Relaxed structures: Cu2BiO4

In Cu2BiO4, one Bi atom in 4 was replaced by Si, Se or Sb. All runs used one cell of 28 atoms, in which the atoms and the lattice relaxed.

Si substituting for Bi in Cu2BiO4 (C2/c), 1 in 4, spin-polarized, relaxed in r2SCAN:
{"group": "C2", "cell": {"a": 7.638, "b": 9.865, "c": 8.142, "beta": 91.17}, "sites": [["Bi", "2b", 0, 0.5062, 0.5], ["Bi", "4c", 0.2278, 0.248, 0.2403], ["Cu", "4c", 0.1174, 0.8738, 0.3644], ["Cu", "4c", 0.1231, 0.1289, 0.6289], ["Cu", "4c", 0.1467, 0.6213, 0.1272], ["Cu", "4c", 0.1525, 0.3869, 0.8801], ["O", "4c", 0.0395, 0.6996, 0.3179], ["O", "4c", 0.0544, 0.9479, 0.779], ["O", "4c", 0.0555, 0.4553, 0.2053], ["O", "4c", 0.0648, 0.2208, 0.819], ["O", "4c", 0.154, 0.8041, 0.0293], ["O", "4c", 0.1891, 0.0457, 0.4294], ["O", "4c", 0.193, 0.304, 0.5181], ["O", "4c", 0.2035, 0.0397, 0.0451], ["Si", "2a", 0, 0.9418, 0]]}

Si substituting for Bi in Cu2BiO4 (C2/c), 1 in 4, spin-polarized, relaxed in PBEsol (doubtful: it relaxed to a cell whose proportions differ from the given one's by over 8%):
{"group": "C2", "cell": {"a": 7.68, "b": 9.817, "c": 8.061, "beta": 90.79}, "sites": [["Bi", "2b", 0, 0.5044, 0.5], ["Bi", "4c", 0.2286, 0.2456, 0.2418], ["Cu", "4c", 0.1175, 0.8738, 0.3646], ["Cu", "4c", 0.1233, 0.1278, 0.6335], ["Cu", "4c", 0.1431, 0.6221, 0.1266], ["Cu", "4c", 0.1514, 0.3872, 0.8809], ["O", "4c", 0.0351, 0.6987, 0.3164], ["O", "4c", 0.0548, 0.9513, 0.7781], ["O", "4c", 0.0556, 0.4553, 0.2033], ["O", "4c", 0.0617, 0.2201, 0.8237], ["O", "4c", 0.1539, 0.805, 0.0289], ["O", "4c", 0.1912, 0.3012, 0.5233], ["O", "4c", 0.1919, 0.0455, 0.433], ["O", "4c", 0.2065, 0.0421, 0.0462], ["Si", "2a", 0, 0.9443, 0]]}

Se substituting for Bi in Cu2BiO4 (C2/c), 1 in 4, spin-polarized, relaxed in r2SCAN:
28
Lattice="-2.8036 -2.9119 -4.8322 -2.9594 -2.971 4.96 -5.6421 5.7587 0.0558" pbc="T T T"
Cu -5.597 -1.521 -3.594
Cu -5.659 1.316 -3.58
O -4.044 -3.739 -2.876
O -7.176 3.699 -2.901
O -4.559 -1.107 -1.907
O -6.459 1.238 -1.9
Se -3.054 -0.133 -1.808
Cu -4.287 2.837 -1.214
Cu -7.093 2.878 -1.198
Cu -4.261 -2.905 -1.136
O -2.243 -1.132 -0.605
O -3.63 0.994 -0.566
O -7.804 -1.481 -0.309
O -9.377 1.208 -0.291
Bi -5.68 -5.701 0.143
Bi -5.828 -0.245 0.361
O -6.997 -3.873 0.531
O -4.583 -2.028 0.542
O -7.085 2.232 0.628
O -4.36 3.425 0.582
Cu -2.939 -1.45 1.302
Cu -8.604 1.457 1.379
O -7.079 -0.931 2.058
O -4.404 0.732 2.071
Bi -5.748 2.922 2.431
O -7.793 1.566 3.044
O -3.648 -1.64 3.059
Cu -4.335 -0.115 3.749

Se substituting for Bi in Cu2BiO4 (C2/c), 1 in 4, spin-polarized, relaxed in PBEsol (doubtful):
28
Lattice="-2.8598 -2.8998 -4.8601 -2.9248 -2.8831 4.8886 -5.6211 5.6203 0.0473" pbc="T T T"
Cu -5.601 -1.504 -3.616
Cu -5.671 1.241 -3.611
O -4.204 -3.65 -2.917
O -7.284 3.622 -2.876
O -4.571 -1.107 -1.917
Se -2.985 -0.107 -1.913
O -6.514 1.15 -1.913
Cu -4.288 -2.857 -1.193
Cu -4.248 2.712 -1.218
Cu -7.121 2.776 -1.205
O -2.215 -1.152 -0.59
O -3.573 0.993 -0.575
O -7.754 -1.374 -0.42
O -9.417 1.134 -0.396
Bi -5.74 -5.66 0.07
Bi -5.82 -0.176 0.224
O -6.963 -3.77 0.451
O -4.547 -2.058 0.48
O -4.359 3.414 0.53
O -7.037 2.055 0.552
Cu -2.97 -1.423 1.248
Cu -8.617 1.385 1.304
O -6.996 -1.027 2.007
O -4.396 0.797 2.009
Bi -5.694 2.794 2.432
O -3.755 -1.667 2.966
O -7.745 1.469 2.97
Cu -4.293 -0.061 3.673

Sb substituting for Bi in Cu2BiO4 (C2/c), 1 in 4, spin-polarized, relaxed in r2SCAN:
{"group": "C2", "cell": {"a": 8.063, "b": 9.715, "c": 7.982, "beta": 90.6}, "sites": [["Bi", "2a", 0, 0.9952, 0], ["Bi", "4c", 0.2396, 0.2481, 0.2505], ["Cu", "4c", 0.1225, 0.8715, 0.3799], ["Cu", "4c", 0.1226, 0.6294, 0.1301], ["Cu", "4c", 0.1235, 0.3786, 0.8558], ["Cu", "4c", 0.1392, 0.1207, 0.6139], ["O", "4c", 0.0195, 0.8014, 0.1816], ["O", "4c", 0.046, 0.3073, 0.6563], ["O", "4c", 0.0615, 0.5447, 0.7503], ["O", "4c", 0.0637, 0.0505, 0.2989], ["O", "4c", 0.1591, 0.6889, 0.4763], ["O", "4c", 0.1769, 0.208, 0.9449], ["O", "4c", 0.2052, 0.4566, 0.0511], ["O", "4c", 0.2419, 0.4464, 0.4332], ["Sb", "2b", 0, 0.5006, 0.5]]}

Sb substituting for Bi in Cu2BiO4 (C2/c), 1 in 4, spin-polarized, relaxed in PBEsol (doubtful):
{"group": "C2", "cell": {"a": 7.995, "b": 9.688, "c": 8.04, "beta": 90.43}, "sites": [["Bi", "2a", 0, 0.9983, 0], ["Bi", "4c", 0.2412, 0.2504, 0.2474], ["Cu", "4c", 0.1218, 0.873, 0.3783], ["Cu", "4c", 0.1224, 0.6266, 0.1309], ["Cu", "4c", 0.124, 0.3762, 0.8598], ["Cu", "4c", 0.1383, 0.1237, 0.6138], ["O", "4c", 0.0263, 0.8006, 0.1814], ["O", "4c", 0.0459, 0.3041, 0.6573], ["O", "4c", 0.0587, 0.0502, 0.2968], ["O", "4c", 0.0619, 0.5461, 0.7519], ["O", "4c", 0.1602, 0.6918, 0.4724], ["O", "4c", 0.181, 0.2037, 0.9546], ["O", "4c", 0.2033, 0.4539, 0.0589], ["O", "4c", 0.249, 0.9495, 0.5634], ["Sb", "2b", 0, 0.5019, 0.5]]}
